Relaxed structures from a DFT study of Si on N's site in AlN (P63mc)

They can include metastable forms, forms that only their symmetry keeps from distorting, and reference structures, such as a clean host or a free molecule. Many lattices were held, and may come from another functional. Learned potentials proposed many of the starting structures, and made any amorphous part.

A supercell with the defect (80 Al, 79 N and 1 Si atoms, charge -1), relaxed in r2SCAN:
160
Lattice="-12.4285 0 0 6.2142 -5.3817 9.9579 -1.5536 13.4542 0" pbc="T T T"
Al -12.428 1.809 0.019
Al -9.317 1.797 0.01
Al -6.213 1.791 0.003
Al -3.114 1.801 0.016
Al -10.869 4.486 0
Al -4.668 4.486 0.003
Al -1.554 4.485 0.007
Al -12.426 7.164 0.006
Al -3.11 7.164 0.006
Al -10.865 9.86 0.013
Al -4.67 9.861 0.014
Al -9.316 12.556 0.015
Al -6.219 12.555 0.016
N -7.766 4.415 1.772
N -9.379 7.209 1.77
N -6.156 7.21 1.772
N -10.881 -0.899 1.876
N -7.762 -0.905 1.908
N -4.665 -0.904 1.909
N -1.549 -0.89 1.879
N -9.317 1.784 1.901
N -6.212 1.782 1.895
N -3.115 1.799 1.911
N 0.002 1.807 1.911
N -10.861 4.491 1.904
N -4.674 4.49 1.905
N -1.554 4.482 1.906
N -3.104 7.17 1.895
N -0.004 7.171 1.895
N -7.768 9.848 1.902
N -10.875 9.866 1.903
N -4.659 9.868 1.903
N -1.554 9.869 1.876
Al -7.768 6.278 2.162
Al -10.876 0.891 2.475
Al -7.764 0.889 2.491
Al -4.663 0.89 2.492
Al -1.553 0.902 2.48
Al -9.3 3.589 2.495
Al -6.233 3.586 2.493
Al -3.118 3.596 2.499
Al 0.011 3.6 2.5
Al -10.86 6.294 2.494
Al -4.676 6.293 2.495
Al -1.554 6.28 2.487
Al -9.327 8.948 2.499
Al -6.209 8.95 2.498
Al -3.103 8.967 2.474
Al -0.004 8.969 2.476
Al -7.768 11.64 2.498
Al -10.882 11.661 2.475
Al -4.651 11.662 2.476
Al -1.556 11.659 2.467
N -9.345 -1.762 4.377
N -6.213 -1.814 4.395
N -3.076 -1.764 4.376
N -0.009 -1.792 4.375
N -7.765 0.863 4.393
N -4.638 0.857 4.387
N -1.55 0.913 4.382
N 1.525 0.871 4.375
N -9.364 3.47 4.389
N -6.17 3.467 4.388
N -3.114 3.592 4.396
N 0.008 3.601 4.396
Si -7.77 6.272 4.389
N -4.555 6.296 4.39
N -1.554 6.279 4.38
N 1.447 6.301 4.39
N -3.09 8.977 4.383
N -0.017 8.984 4.386
N -9.395 9.064 4.397
N -6.141 9.063 4.394
Al -7.768 -0.923 4.976
Al -4.652 -0.926 4.965
Al -1.542 -0.874 4.967
Al 1.534 -0.899 4.964
Al -9.348 1.719 4.975
Al -6.188 1.718 4.981
Al -3.11 1.796 4.967
Al 0.003 1.808 4.964
Al -4.692 4.499 4.974
Al -1.554 4.492 4.966
Al 1.587 4.504 4.974
Al -3.056 7.186 4.985
Al -0.053 7.189 4.985
Al -7.767 9.83 4.985
Al -4.612 9.919 4.975
Al -1.557 9.877 4.972
Al 1.508 9.924 4.982
Al -7.767 4.197 5.095
Al -9.557 7.317 5.1
Al -5.979 7.315 5.097
N -6.214 -3.595 6.894
N -3.088 -3.576 6.876
N -0.001 -3.591 6.871
N 3.089 -3.567 6.888
N -7.771 -0.909 6.88
N -4.66 -0.914 6.86
N -1.547 -0.891 6.871
N 1.549 -0.903 6.859
N -6.209 1.764 6.878
N -3.109 1.792 6.87
N 0.003 1.798 6.869
N 3.102 1.766 6.875
N -4.671 4.488 6.878
N -1.554 4.495 6.861
N 1.566 4.492 6.879
N -3.09 7.179 6.889
N -0.017 7.181 6.89
N -7.767 4.377 6.984
N -6.128 7.226 6.987
N 3.021 7.23 6.989
Al -7.768 6.276 7.309
Al 0.007 -1.801 7.447
Al -4.661 0.875 7.448
Al -1.551 0.903 7.449
Al 1.553 0.882 7.449
Al -3.108 3.6 7.436
Al 0.002 3.603 7.437
Al -6.213 -1.798 7.467
Al -3.106 -1.793 7.45
Al 3.098 -1.784 7.477
Al -7.768 0.886 7.471
Al -6.192 3.553 7.505
Al 3.085 3.554 7.504
Al -4.63 6.272 7.511
Al -1.554 6.278 7.481
Al 1.523 6.275 7.513
Al -6.199 9.002 7.511
Al -3.103 8.97 7.474
Al -0.004 8.972 7.477
Al 3.092 9.006 7.514
N -3.122 -1.804 9.334
N 0.019 -1.81 9.331
N -4.675 0.88 9.331
N 1.567 0.881 9.332
N -3.104 3.607 9.325
N -0.003 3.609 9.326
N -7.769 6.276 9.308
N -4.662 -4.463 9.399
N -1.552 -4.486 9.371
N 1.555 -4.488 9.376
N 4.659 -4.458 9.403
N -6.214 -1.786 9.371
N 3.103 -1.788 9.377
N -1.552 0.897 9.352
N 4.66 0.893 9.369
N -6.194 3.573 9.391
N 3.087 3.572 9.391
N -4.644 6.27 9.398
N -1.553 6.276 9.379
N 1.538 6.271 9.4
Al -1.551 -0.935 9.877
Al -3.14 1.814 9.875
Al 0.033 1.815 9.876
Al 4.66 4.491 9.917
Al -6.226 7.169 9.92
Al 3.118 7.173 9.922
Al -1.554 4.477 9.956
